Relaxed point defects in BaPt3Cu2 (P6/mmm)

Each is one defect in a periodic cell, named by the atoms that it adds and removes. Nearby atoms may have rearranged, and its site needn't be the most stable one. Unless it was free, the lattice is the bulk crystal's, which may come from another functional.

One Ba vacancy (Ba8Cu18Pt27), relaxed in LDA:
53
Lattice="-8.126 -4.6915 0 8.126 -4.6915 0 0 0 12.1338" pbc="T T T"
Cu 0 -6.466 0
Ba -2.709 -4.692 0
Ba 2.709 -4.692 0
Cu -5.6 -3.233 0
Cu 5.6 -3.233 0
Cu 0 -2.917 0
Cu -2.526 -1.458 0
Cu 2.526 -1.458 0
Pt -1.354 -7.038 2.045
Pt 1.354 -7.038 2.045
Pt -5.418 -4.692 2.045
Pt 0 -4.692 1.962
Pt 5.418 -4.692 2.045
Pt -4.063 -2.346 1.962
Pt -1.354 -2.345 2.045
Pt 1.354 -2.345 2.045
Pt 4.063 -2.346 1.962
Ba 0 0 3.949
Cu 0 -6.231 4.042
Ba -2.709 -4.692 4.025
Ba 2.709 -4.692 4.025
Cu 0 -3.152 4.042
Cu -5.396 -3.115 4.042
Cu 5.396 -3.115 4.042
Cu -2.73 -1.576 4.042
Cu 2.73 -1.576 4.042
Pt -1.351 -7.042 6.067
Pt 1.351 -7.042 6.067
Pt -5.423 -4.692 6.067
Pt 0 -4.692 6.067
Pt 5.423 -4.692 6.067
Pt -4.063 -2.346 6.067
Pt -1.351 -2.341 6.067
Pt 1.351 -2.341 6.067
Pt 4.063 -2.346 6.067
Cu 0 -6.231 8.092
Ba -2.709 -4.692 8.108
Ba 2.709 -4.692 8.108
Cu 0 -3.152 8.092
Cu -5.396 -3.115 8.092
Cu 5.396 -3.115 8.092
Cu -2.73 -1.576 8.092
Cu 2.73 -1.576 8.092
Ba 0 0 8.184
Pt -1.354 -7.038 10.089
Pt 1.354 -7.038 10.089
Pt -5.418 -4.692 10.089
Pt 5.418 -4.692 10.089
Pt -1.354 -2.345 10.089
Pt 1.354 -2.345 10.089
Pt 0 -4.692 10.172
Pt -4.063 -2.346 10.172
Pt 4.063 -2.346 10.172

One Pt vacancy (Ba9Cu18Pt26), relaxed in LDA:
53
Lattice="-8.126 -4.6915 0 8.126 -4.6915 0 0 0 12.1338" pbc="T T T"
Cu 2.709 -7.779 0.045
Ba -8.091 -4.692 0.041
Ba -2.743 -4.692 0.041
Cu 2.709 -1.604 0.045
Pt -1.354 -7.037 2.022
Pt 1.384 -6.979 2.022
Pt 4.034 -6.979 2.022
Pt -0.042 -4.692 2.022
Pt 5.46 -4.692 2.022
Pt 1.384 -2.404 2.022
Pt 4.034 -2.404 2.022
Pt -1.354 -2.346 2.022
Cu -2.701 -7.818 4.047
Cu 2.709 -7.779 3.999
Cu -0.008 -6.256 4.047
Ba -8.091 -4.692 4.004
Ba -2.743 -4.692 4.004
Cu -0.008 -3.127 4.047
Cu -2.701 -1.565 4.047
Cu 2.709 -1.604 3.999
Ba 2.709 -4.692 4.071
Pt -5.417 -4.692 6.007
Pt 1.354 -7.051 6.062
Pt -4.062 -7.023 6.062
Pt -1.354 -7.037 6.067
Pt -0.006 -4.692 6.069
Pt 5.424 -4.692 6.069
Pt -4.062 -2.36 6.062
Pt -1.354 -2.346 6.067
Pt 1.354 -2.332 6.062
Cu 0.015 -6.262 8.089
Cu 5.402 -6.262 8.089
Cu -5.417 -6.222 8.089
Ba -2.697 -4.692 8.089
Ba 2.709 -4.692 8.089
Ba 8.114 -4.692 8.089
Cu -5.417 -3.161 8.089
Cu 0.015 -3.121 8.089
Cu 5.402 -3.121 8.089
Pt 1.354 -7.051 10.116
Pt -4.062 -7.023 10.116
Pt -1.354 -7.037 10.112
Pt -0.006 -4.692 10.11
Pt 5.424 -4.692 10.11
Pt -4.062 -2.36 10.116
Pt -1.354 -2.346 10.112
Pt 1.354 -2.332 10.116
Pt -5.417 -4.692 10.172
Cu -2.701 -7.818 12.132
Cu -0.008 -6.256 12.132
Ba 2.709 -4.692 12.108
Cu -0.008 -3.127 12.132
Cu -2.701 -1.565 12.132

One Cu vacancy (Ba9Cu17Pt27), relaxed in LDA:
53
Lattice="-8.126 -4.6915 0 8.126 -4.6915 0 0 0 12.1338" pbc="T T T"
Ba 0 -9.254 0
Ba -2.597 -4.756 0
Ba 2.597 -4.756 0
Cu -5.379 -3.15 0
Cu 0 -3.083 0
Cu 5.379 -3.15 0
Cu -2.709 -1.564 0
Cu 2.709 -1.564 0
Pt -1.343 -7.031 2.026
Pt 1.343 -7.031 2.026
Pt -5.409 -4.692 2.017
Pt 0 -4.704 2.026
Pt 5.409 -4.692 2.017
Pt -4.058 -2.353 2.017
Pt 4.058 -2.353 2.017
Pt -1.351 -2.338 2.017
Pt 1.351 -2.338 2.017
Ba 0 -9.376 4.041
Cu 0 -6.255 4.048
Ba -2.703 -4.695 4.041
Ba 2.703 -4.695 4.041
Cu -5.413 -3.13 4.04
Cu 0 -3.123 4.04
Cu 5.413 -3.13 4.04
Cu -2.709 -1.564 4.043
Cu 2.709 -1.564 4.043
Pt -1.355 -7.038 6.067
Pt 1.355 -7.038 6.067
Pt -5.417 -4.692 6.067
Pt 0 -4.691 6.067
Pt 5.417 -4.692 6.067
Pt -4.063 -2.346 6.067
Pt -1.354 -2.346 6.067
Pt 1.354 -2.346 6.067
Pt 4.063 -2.346 6.067
Ba 0 -9.376 8.093
Cu 0 -6.255 8.086
Ba -2.703 -4.695 8.093
Ba 2.703 -4.695 8.093
Cu -5.413 -3.13 8.093
Cu 0 -3.123 8.093
Cu 5.413 -3.13 8.093
Cu -2.709 -1.564 8.091
Cu 2.709 -1.564 8.091
Pt -1.343 -7.031 10.108
Pt 1.343 -7.031 10.108
Pt -5.409 -4.692 10.117
Pt 0 -4.704 10.108
Pt 5.409 -4.692 10.117
Pt -4.058 -2.353 10.117
Pt 4.058 -2.353 10.117
Pt -1.351 -2.338 10.117
Pt 1.351 -2.338 10.117
